Relaxed structures: Im-3m Mo(111) on P21/m PbTi3O7(001)

3 cells of Mo(111) on 2 of PbTi3O7(001), with [11-2] along [1-10]; the film is strained by −1.3% and −1.4% in the plane and +1.1% along its normal. The learned potential PET-MAD placed the film on the substrate, for up to three pairs of terminations. DFT then relaxed up to 6 Å on each side of the interface, with the rest of the substrate held and the rest of the film rigid, and the same atoms of each slab alone.

The interface (Mo39O56Pb8Ti24), relaxed in r2SCAN+rVV10:
127
Lattice="3.8079 6.5848 0 -3.8079 6.5848 0 0 0 46.08" pbc="T T F"
O -0.954 7.757 7.082
O 2.854 7.757 7.082
Pb 0.947 2.668 7.335
Pb 0.947 9.253 7.335
O -0.954 4.562 8.242
O -0.954 11.147 8.242
Ti -0.957 6.394 8.288
Ti 2.851 6.394 8.288
O -2.86 6.572 8.579
O 0.948 6.572 8.579
O 0.948 2.515 9.646
O 0.948 9.1 9.646
O -0.955 7.141 10.105
O 2.852 7.141 10.105
Ti -2.859 7.363 10.372
Ti 0.949 7.363 10.372
Pb -0.955 3.824 10.493
Pb -0.955 10.409 10.493
O -2.86 5.472 11.095
O 0.949 5.472 11.095
O -2.859 7.718 12.266
O 0.949 7.718 12.266
Ti -2.856 5.727 12.887
Ti 0.952 5.727 12.887
O 0.952 3.81 13.176
O 0.952 10.395 13.176
O -0.952 5.806 13.291
O 2.856 5.806 13.291
Ti 0.952 2.176 13.856
Ti 0.952 8.76 13.856
O -0.952 1.917 14.317
O -0.952 8.502 14.317
O -2.856 6.678 14.766
O 0.952 6.678 14.766
Ti -0.952 6.419 15.227
Ti 2.856 6.419 15.227
O 0.952 2.789 15.792
O 0.952 9.374 15.792
O -0.952 4.785 15.907
O -0.952 11.37 15.907
Ti -0.952 2.868 16.195
Ti -0.952 9.453 16.195
O -0.952 7.479 16.82
O 2.856 7.479 16.82
O -0.952 3.151 17.994
O -0.952 9.736 17.994
Pb 0.952 4.875 18.244
Pb 0.952 11.46 18.244
Ti -0.952 7.86 18.775
Ti 2.856 7.86 18.775
O -2.856 8.067 19.062
O 0.952 8.067 19.062
O -0.952 6.071 19.264
O 2.856 6.071 19.264
O 0.952 4.048 20.432
O 0.952 10.633 20.432
O -0.952 2.053 20.633
O -0.952 8.638 20.633
Ti 0.952 2.26 20.92
Ti 0.952 8.844 20.92
Pb -0.952 5.244 21.452
Pb 2.856 5.244 21.452
O -2.856 6.969 21.702
O 0.952 6.968 21.702
O 0.98 2.651 22.884
O 0.956 9.236 22.866
Ti -2.842 7.239 23.5
Ti 0.948 7.242 23.494
O 0.974 5.343 23.783
O -2.852 5.35 23.836
O 2.859 7.331 23.908
O -0.948 7.297 23.966
Ti 0.992 3.706 24.439
Ti 0.979 10.267 24.436
O -0.904 3.484 24.924
O -0.934 10.058 24.923
O -2.849 8.192 25.422
O 0.951 8.251 25.363
Ti 2.846 7.994 25.781
Ti -0.934 8.003 25.854
O 1.002 4.485 26.448
O 0.999 10.888 26.438
Ti -0.865 4.477 26.733
O 2.699 6.422 26.679
Ti -0.877 11.107 26.711
O -0.846 6.428 26.878
O -1.018 2.474 27.366
O -1.048 9.153 27.382
Mo 1.127 5.788 28.27
Mo 1.182 10.131 28.427
Mo -2.555 7.97 28.55
Mo -1.368 5.776 29.288
Mo 2.473 7.95 29.263
Mo -1.367 10.177 29.301
Mo -0.119 12.36 30.133
Mo -0.084 3.594 30.161
Mo -0.021 7.952 30.199
Mo 1.192 5.773 31.027
Mo -2.62 7.971 31.055
Mo 1.185 10.153 31.069
Mo -1.36 5.777 31.972
Mo 2.475 7.967 31.987
Mo -1.35 10.158 31.991
Mo -0.076 3.577 32.883
Mo -0.08 7.962 32.888
Mo -0.076 12.364 32.885
Mo 1.192 5.772 33.809
Mo -2.616 7.967 33.809
Mo 1.192 10.162 33.809
Mo -1.347 5.771 34.769
Mo 2.461 7.966 34.769
Mo -1.347 10.161 34.769
Mo -0.077 3.577 35.667
Mo -0.077 7.966 35.667
Mo -0.077 12.356 35.667
Mo 1.193 5.77 36.58
Mo -2.615 7.965 36.58
Mo 1.193 10.159 36.58
Mo -1.345 5.771 37.576
Mo 2.463 7.965 37.576
Mo -1.345 10.16 37.576
Mo -0.076 3.573 38.336
Mo -0.076 7.963 38.336
Mo -0.076 12.353 38.336
Mo 1.197 5.767 39.058
Mo -2.611 7.962 39.058
Mo 1.197 10.157 39.058

The strained slab of Im-3m Mo(111) alone (Mo39), relaxed in r2SCAN+rVV10:
39
Lattice="3.8079 6.5848 0 -3.8079 6.5848 0 0 0 24" pbc="T T F"
Mo 1.215 5.796 6.737
Mo -2.593 7.991 6.737
Mo 1.215 10.185 6.737
Mo -1.318 5.796 7.477
Mo 2.49 7.99 7.477
Mo -1.318 10.185 7.477
Mo -0.051 3.601 8.226
Mo -0.051 7.991 8.226
Mo -0.051 12.38 8.226
Mo 1.223 5.795 9.228
Mo -2.585 7.991 9.228
Mo 1.223 10.185 9.228
Mo -1.318 5.796 10.127
Mo 2.49 7.991 10.127
Mo -1.318 10.186 10.127
Mo -0.045 3.6 11.065
Mo -0.045 7.99 11.065
Mo -0.045 12.38 11.065
Mo 1.222 5.796 11.992
Mo -2.586 7.991 11.992
Mo 1.222 10.186 11.992
Mo -1.317 5.795 12.952
Mo 2.491 7.99 12.952
Mo -1.317 10.185 12.952
Mo -0.047 3.6 13.85
Mo -0.047 7.99 13.85
Mo -0.047 12.38 13.85
Mo 1.223 5.793 14.762
Mo -2.585 7.988 14.762
Mo 1.223 10.183 14.762
Mo -1.315 5.794 15.758
Mo 2.493 7.989 15.758
Mo -1.315 10.184 15.758
Mo -0.046 3.596 16.518
Mo -0.046 7.986 16.518
Mo -0.046 12.376 16.518
Mo 1.227 5.79 17.24
Mo -2.581 7.986 17.24
Mo 1.227 10.18 17.24

The interface (Mo39O56Pb8Ti24), relaxed in r2SCAN+rVV10:
127
Lattice="3.8079 6.5848 0 -3.8079 6.5848 0 0 0 46.08" pbc="T T F"
O -2.853 7.474 6.644
O 0.955 7.474 6.644
O 0.955 3.872 7.123
O 0.955 10.457 7.123
Ti -2.852 5.826 7.371
Ti 0.956 5.826 7.371
O -0.95 5.766 7.664
O 2.858 5.766 7.664
Ti 0.956 2.302 7.921
Ti 0.956 8.887 7.921
O -0.95 1.983 8.503
O -0.95 8.568 8.503
O -2.853 6.561 9.13
O 0.954 6.561 9.13
Ti -0.949 6.417 9.54
Ti 2.859 6.417 9.54
O 0.954 2.863 9.921
O 0.954 9.448 9.921
O -0.948 4.82 10.253
O -0.948 11.405 10.253
Ti -0.954 2.895 10.387
Ti -0.954 9.48 10.387
O -0.953 7.525 11.05
O 2.855 7.525 11.05
O -0.952 3.151 12.21
O -0.952 9.736 12.21
Pb 0.952 4.875 12.461
Pb 0.952 11.46 12.461
Ti -0.952 7.86 12.992
Ti 2.856 7.86 12.992
O -2.856 8.067 13.279
O 0.952 8.067 13.279
O -0.952 6.071 13.48
O 2.856 6.071 13.48
O 0.952 4.048 14.649
O 0.952 10.633 14.649
O -0.952 2.053 14.85
O -0.952 8.638 14.85
Ti 0.952 2.26 15.137
Ti 0.952 8.844 15.137
Pb -0.952 5.244 15.668
Pb 2.856 5.244 15.668
O -2.856 6.969 15.919
O 0.952 6.968 15.919
O 0.952 2.64 17.093
O 0.952 9.225 17.093
Ti -2.856 7.252 17.717
Ti 0.952 7.252 17.717
O -2.856 5.335 18.005
O 0.952 5.335 18.005
O -0.952 7.33 18.121
O 2.856 7.33 18.121
Ti 0.952 3.701 18.686
Ti 0.952 10.285 18.686
O -0.952 3.442 19.147
O -0.952 10.027 19.147
O -2.856 8.203 19.595
O 0.952 8.203 19.595
Ti -0.952 7.944 20.057
Ti 2.856 7.944 20.057
O 0.952 4.314 20.621
O 0.952 10.899 20.621
O -0.952 6.31 20.737
O 2.856 6.31 20.737
Ti -0.952 4.393 21.025
Ti -0.952 10.977 21.025
O -0.951 8.998 21.615
O -0.944 2.415 21.663
O -0.93 4.669 22.834
O -0.981 11.212 22.81
Pb 0.945 6.383 23.083
Pb -2.835 6.336 23.186
Ti -0.906 2.799 23.579
Ti -0.974 9.276 23.581
O 0.95 2.938 23.915
O 0.96 9.589 23.859
O -0.935 7.539 23.954
O 2.819 7.607 24.163
O -0.917 3.584 25.422
O -3.086 5.565 25.43
O 1.182 5.603 25.368
O -0.975 9.979 25.448
Ti 0.936 10.363 25.581
Ti 0.998 3.867 25.716
Pb 2.787 6.915 26.284
O 0.988 9.174 27.017
Pb -1.188 6.875 27.483
O 1.061 3.566 27.579
Mo 0.404 9.272 28.781
Mo 0.233 4.854 28.888
Mo 0.156 0.444 28.969
Mo 1.536 2.665 29.507
Mo -2.316 4.894 29.702
Mo 1.432 7.063 29.708
Mo 2.765 4.815 30.539
Mo -1.046 2.688 30.554
Mo -1.04 7.119 30.574
Mo 0.242 4.828 31.449
Mo 0.225 0.496 31.463
Mo 0.207 9.27 31.506
Mo 1.498 2.662 32.389
Mo -2.305 4.87 32.386
Mo 1.49 7.05 32.373
Mo -1.042 2.668 33.298
Mo 2.761 4.875 33.294
Mo -1.043 7.043 33.3
Mo 0.225 0.473 34.215
Mo 0.225 4.863 34.215
Mo 0.225 9.253 34.215
Mo 1.494 2.667 35.175
Mo -2.314 4.862 35.175
Mo 1.494 7.057 35.175
Mo -1.044 2.667 36.073
Mo 2.764 4.862 36.073
Mo -1.044 7.057 36.073
Mo 0.226 0.471 36.985
Mo 0.226 4.861 36.985
Mo 0.226 9.25 36.985
Mo 1.496 2.666 37.982
Mo -2.312 4.861 37.982
Mo 1.496 7.056 37.982
Mo -1.043 2.664 38.741
Mo 2.765 4.859 38.741
Mo -1.043 7.054 38.741
Mo 0.23 0.468 39.463
Mo 0.23 4.858 39.463
Mo 0.23 9.248 39.463
